Relaxed point defects in TeS (P3121)

Each is one defect in a periodic cell, named by the atoms that it adds and removes. Nearby atoms may have rearranged, and its site needn't be the most stable one. Unless it was free, the lattice is the bulk crystal's, which may come from another functional.

One interstitial H atom (HS27Te27, charge +1), relaxed in r2SCAN+rVV10:
55
Lattice="6.5736 -3.7953 -10.3203 0 7.5905 -10.3203 6.5736 3.7953 10.3203" pbc="T T T"
Te 7.754 3.844 -17.161
S 6.03 3.344 -15.485
Te 5.821 5.131 -13.822
S 7.03 3.381 -12.158
S 3.003 3.816 -12.059
S 5.204 0.021 -12.03
H 8.145 3.883 -11.547
Te 8.212 6.621 -10.397
Te 3.786 6.558 -10.303
Te 5.766 2.589 -10.12
S 6.207 -3.018 -8.615
S 8.363 0.687 -8.637
S 1.813 4.515 -8.594
S 6.183 4.488 -8.603
S 10.589 4.58 -8.579
S 4.041 0.645 -8.506
Te 5.789 -0.027 -6.878
Te 10.001 0.013 -6.915
Te 3.455 3.775 -6.922
Te 7.804 3.792 -6.898
Te 12.184 3.842 -6.859
Te 5.571 7.57 -6.857
Te 9.97 7.64 -6.939
S 1.855 2.941 -5.254
S 8.416 -0.661 -5.16
S 6.188 3.105 -5.172
S 10.559 3.124 -5.155
S 8.408 6.895 -5.194
S 4.204 -0.796 -5.105
S 3.974 6.866 -5.122
Te 1.566 4.681 -3.562
Te 8.168 1.126 -3.468
Te 8.164 8.642 -3.466
Te 3.811 1.056 -3.438
Te 5.996 4.846 -3.441
Te 10.34 4.861 -3.427
Te 3.79 8.618 -3.411
S 0.845 0.01 -1.76
S 9.623 0.115 -1.761
S 3.003 3.748 -1.798
S 5.2 0.101 -1.67
S 7.395 3.782 -1.715
S 5.28 7.616 -1.721
Te 1.605 2.716 -0.034
Te 10.388 2.742 0.022
Te 5.954 2.798 0.022
Te 3.867 6.615 0.029
Te 8.186 6.566 0.001
Te 6.011 10.397 -0.003
S 8.295 0.716 1.68
S 3.94 0.687 1.764
S 6.235 4.522 1.759
Te 7.791 3.695 3.456
S 6.138 3.081 5.157
Te 5.989 4.855 6.857

One interstitial H atom (HS27Te27, charge -1), loosely relaxed in r2SCAN+rVV10:
55
Lattice="6.5736 -3.7953 -10.3203 0 7.5905 -10.3203 6.5736 3.7953 10.3203" pbc="T T T"
S 6.11 4.422 -18.815
Te 7.746 3.728 -17.133
S 6.142 3.049 -15.421
Te 5.956 4.846 -13.756
S 7.413 3.781 -12.092
S 2.916 3.985 -11.997
H 1.813 7.052 -11.242
Te 8.129 -1.06 -10.335
Te 6.006 2.818 -10.335
Te 8.217 6.522 -10.335
Te 10.379 2.846 -10.192
Te 3.912 6.532 -10.204
Te 12.351 6.344 -10.073
S 6.259 4.615 -8.688
S 4.074 0.741 -8.608
S 8.358 0.667 -8.587
S 1.742 4.417 -8.492
S 10.521 4.46 -8.399
Te 3.612 3.839 -6.976
Te 5.652 0.01 -6.865
Te 7.939 3.973 -6.94
Te 9.922 -0.037 -6.826
Te 5.653 7.645 -6.831
Te 9.967 7.583 -6.827
Te 12.123 3.266 -6.2
S 2.124 2.962 -5.211
S 6.212 3.243 -5.206
S 8.282 -0.788 -5.14
S 4.004 -0.68 -5.148
S 4.05 6.929 -5.1
S 8.295 6.985 -5.11
S 9.968 3.357 -5.015
Te 8.004 0.98 -3.451
Te 1.71 4.719 -3.506
Te 3.833 1.034 -3.382
Te 5.968 4.875 -3.414
Te 3.806 8.695 -3.404
Te 8.034 8.785 -3.406
Te 10.127 5.114 -3.341
S 9.547 0.087 -1.781
S 11.648 3.908 -1.803
S 5.286 -0.068 -1.67
S 7.384 3.736 -1.733
S 3.045 3.772 -1.69
S 5.204 7.667 -1.642
Te 5.98 2.717 -0.006
Te 10.399 2.796 -0.019
Te 8.168 6.572 0.025
S 8.387 0.667 1.722
S 6.176 4.479 1.69
S 3.997 0.737 1.793
Te 7.905 3.798 3.327
S 6.341 3.288 5.092
Te 6.031 5.367 6.392
S 7.181 3.548 8.8

One interstitial H atom (HS27Te27, atomic moments summing to 0.6 μB), loosely relaxed in r2SCAN+rVV10:
55
Lattice="6.5736 -3.7953 -10.3203 0 7.5905 -10.3203 6.5736 3.7953 10.3203" pbc="T T T"
Te 7.848 3.812 -17.257
S 6.223 3.205 -15.52
Te 5.742 5.143 -14.148
S 3.019 3.846 -12.097
S 5.209 0.008 -12.027
S 7.376 3.604 -11.927
H 8.555 3.237 -11.29
Te 3.813 6.574 -10.365
Te 8.154 6.557 -10.361
Te 8.157 -1.03 -10.329
Te 5.915 2.673 -10.208
S 6.202 -3.08 -8.621
S 3.959 0.692 -8.557
S 8.323 0.675 -8.565
S 1.817 4.512 -8.614
S 6.148 4.479 -8.553
S 10.605 4.498 -8.578
Te 10.031 0.002 -6.92
Te 3.398 3.794 -6.871
Te 7.768 3.764 -6.856
Te 12.238 3.813 -6.863
Te 5.596 7.591 -6.882
Te 9.96 7.592 -6.902
Te 5.502 -0.051 -6.789
S 8.442 -0.728 -5.189
S 1.75 3.135 -5.161
S 10.608 3.1 -5.157
S 3.983 6.883 -5.153
S 8.362 6.882 -5.178
S 3.715 -0.534 -5.127
S 6.153 3.088 -5.141
Te 8.193 1.031 -3.483
Te 1.482 4.928 -3.458
Te 8.122 8.644 -3.47
Te 3.638 1.228 -3.413
Te 5.986 4.855 -3.442
Te 10.38 4.85 -3.445
Te 3.794 8.617 -3.414
S 5.126 0.069 -1.808
S 7.419 3.796 -1.752
S 0.824 -0.009 -1.747
S 9.595 0.016 -1.74
S 2.932 3.893 -1.732
S 5.311 7.603 -1.738
Te 5.994 2.783 -0.022
Te 10.357 2.754 0.009
Te 8.225 6.558 -0.026
Te 5.996 10.351 -0.014
Te 4.026 6.508 0.057
S 4.005 0.718 1.702
S 8.331 0.695 1.7
S 6.218 4.519 1.693
Te 7.824 3.812 3.434
S 6.171 3.139 5.147
Te 5.963 4.866 6.875
